Relaxed structures: Pna21 CdP2(100) on Fm-3m HfO2(110)

2 cells of CdP2(100) on 3 of HfO2(110), with [001] along [001]; the film is strained by −1.1% and −2.6% in the plane and +1.7% along its normal. The learned potential PET-MAD placed the film on the substrate, for up to three pairs of terminations. DFT then relaxed up to 6 Å on each side of the interface, with the rest of the substrate held and the rest of the film rigid, and the same atoms of each slab alone.

The interface (16 Cd, 33 Hf, 66 O and 32 P atoms), relaxed in r2SCAN+rVV10:
147
Lattice="0 5.0379 0 -10.6871 0 0 0 0 51.2" pbc="T T F"
O -8.905 1.212 6.542
O -5.343 1.212 6.542
O -1.781 1.212 6.542
O -8.905 3.824 6.54
O -5.343 3.824 6.54
O -1.781 3.824 6.54
Hf -7.124 5.034 6.797
Hf -3.561 5.034 6.797
Hf 0.001 5.034 6.797
Hf -8.904 2.517 8.195
Hf -5.342 2.517 8.195
Hf -1.779 2.517 8.195
O -10.686 1.262 8.367
O -7.124 1.262 8.367
O -3.561 1.262 8.367
O -10.685 3.763 8.366
O -7.123 3.763 8.366
O -3.56 3.763 8.366
O -8.905 1.262 10.147
O -5.343 1.262 10.147
O -1.78 1.262 10.147
O -8.905 3.783 10.147
O -5.343 3.783 10.147
O -1.781 3.783 10.147
Hf -7.126 0 10.219
Hf -3.563 0 10.219
Hf -0.001 0 10.219
O -7.125 1.26 11.932
O -3.562 1.26 11.932
O 0 1.26 11.932
Hf -8.906 2.519 11.932
Hf -5.343 2.519 11.932
Hf -1.781 2.519 11.932
O -7.125 3.779 11.932
O -3.562 3.779 11.932
O 0 3.779 11.932
Hf -7.125 0 13.713
Hf -3.562 0 13.713
Hf 0 0 13.713
O -8.906 1.26 13.713
O -5.343 1.26 13.713
O -1.781 1.26 13.713
O -8.906 3.779 13.713
O -5.343 3.779 13.713
O -1.781 3.779 13.713
O -7.125 1.26 15.495
O -3.562 1.26 15.495
O 0 1.26 15.495
Hf -8.906 2.519 15.495
Hf -5.343 2.519 15.495
Hf -1.781 2.519 15.495
O -7.125 3.779 15.495
O -3.562 3.779 15.495
O 0 3.779 15.495
Hf -7.125 0 17.276
Hf -3.562 0 17.276
Hf 0 0 17.276
O -8.906 1.26 17.276
O -5.343 1.26 17.276
O -1.781 1.26 17.276
O -8.906 3.779 17.276
O -5.343 3.779 17.276
O -1.781 3.779 17.276
O -7.125 1.26 19.057
O -3.562 1.26 19.057
O 0 1.26 19.057
Hf -8.906 2.519 19.057
Hf -5.343 2.519 19.057
Hf -1.781 2.519 19.057
O -7.125 3.779 19.057
O -3.562 3.779 19.057
O 0 3.779 19.057
Hf -7.174 0.002 20.789
Hf -3.53 0.044 20.842
O -5.299 3.825 20.829
O -8.94 3.961 20.772
O -1.771 3.95 20.772
Hf -0.017 5.027 20.802
O -5.436 1.315 20.864
O -1.869 1.423 20.892
O -8.692 1.471 20.97
O -10.648 1.195 22.511
Hf -5.335 2.615 22.552
O -0.013 3.693 22.569
O -3.493 3.751 22.609
O -7.073 3.855 22.568
O -3.735 1.209 22.722
Hf -1.78 2.513 22.787
Hf -8.891 2.579 22.893
O -7.03 1.397 23.151
Hf -0.032 0.049 24.166
O -8.833 4.209 24.232
O -1.797 1.227 24.352
O -5.288 3.588 24.396
O -1.673 3.799 24.417
Hf -3.439 4.973 24.377
Hf -6.819 4.917 24.476
O -9.524 1.698 24.657
O -5.116 0.912 25.136
Cd -4.671 2.47 26.692
Cd -9.825 2.627 26.656
P -7.95 4.401 26.981
P -2.877 4.397 27
P -1.253 3.352 27.978
P -6.525 3.357 28.21
P -9.004 0.803 28.255
P -3.707 0.787 28.414
P -7.524 1.844 29.424
P -2.101 1.837 29.378
Cd -0.317 5.036 29.715
Cd -5.704 0.108 29.847
Cd -8.326 2.573 31.675
Cd -2.982 2.573 31.675
P -10.182 4.335 32.044
P -4.839 4.335 32.044
P -6.368 3.333 33.186
P -1.024 3.333 33.186
P -9.245 0.819 33.305
P -3.902 0.819 33.305
P -5.417 1.816 34.453
P -0.074 1.816 34.453
Cd -7.277 0.07 34.807
Cd -1.933 0.07 34.807
Cd -9.95 2.59 36.727
Cd -4.606 2.59 36.727
P -8.093 4.338 37.082
P -2.749 4.338 37.082
P -6.576 3.336 38.226
P -1.233 3.336 38.226
P -9.038 0.816 38.351
P -3.694 0.816 38.351
P -7.504 1.814 39.491
P -2.161 1.814 39.491
Cd -5.65 0.049 39.854
Cd -0.306 0.049 39.854
Cd -8.344 2.582 41.735
Cd -3.001 2.582 41.735
P -10.167 4.338 42.107
P -4.824 4.338 42.107
P -6.33 3.256 43.214
P -0.986 3.256 43.214
P -9.321 0.868 43.388
P -3.977 0.868 43.388
Cd -7.154 0.257 44.435
Cd -1.81 0.257 44.435
P -10.644 1.977 44.694
P -5.301 1.977 44.694

The strained slab of Pna21 CdP2(100) alone (16 Cd and 32 P atoms), relaxed in r2SCAN+rVV10:
48
Lattice="0 5.0379 0 -10.6871 0 0 0 0 32" pbc="T T F"
P -7.913 4.506 7.047
P -2.57 4.506 7.05
Cd -9.772 2.805 7.296
Cd -4.43 2.806 7.297
P -6.596 3.4 8.364
P -1.25 3.399 8.364
P -8.954 0.755 8.516
P -3.613 0.756 8.517
P -7.465 1.837 9.646
P -2.121 1.837 9.646
Cd -5.628 0.081 10.013
Cd -0.283 0.082 10.013
Cd -8.287 2.589 11.908
Cd -2.943 2.589 11.908
P -10.143 4.351 12.277
P -4.799 4.351 12.277
P -6.328 3.349 13.42
P -0.985 3.349 13.42
P -9.206 0.835 13.539
P -3.862 0.835 13.539
P -5.378 1.832 14.687
P -0.034 1.832 14.687
Cd -7.237 0.086 15.041
Cd -1.894 0.086 15.041
Cd -9.91 2.606 16.96
Cd -4.566 2.606 16.96
P -8.053 4.354 17.315
P -2.71 4.354 17.315
P -6.537 3.352 18.459
P -1.193 3.352 18.459
P -8.998 0.833 18.584
P -3.655 0.833 18.584
P -7.465 1.83 19.725
P -2.121 1.83 19.725
Cd -5.61 0.065 20.088
Cd -0.267 0.065 20.088
Cd -8.305 2.599 21.969
Cd -2.961 2.599 21.969
P -10.128 4.354 22.34
P -4.784 4.354 22.34
P -6.29 3.272 23.447
P -0.947 3.272 23.447
P -9.281 0.885 23.622
P -3.938 0.885 23.622
Cd -7.114 0.273 24.669
Cd -1.77 0.273 24.669
P -10.605 1.993 24.928
P -5.261 1.993 24.928
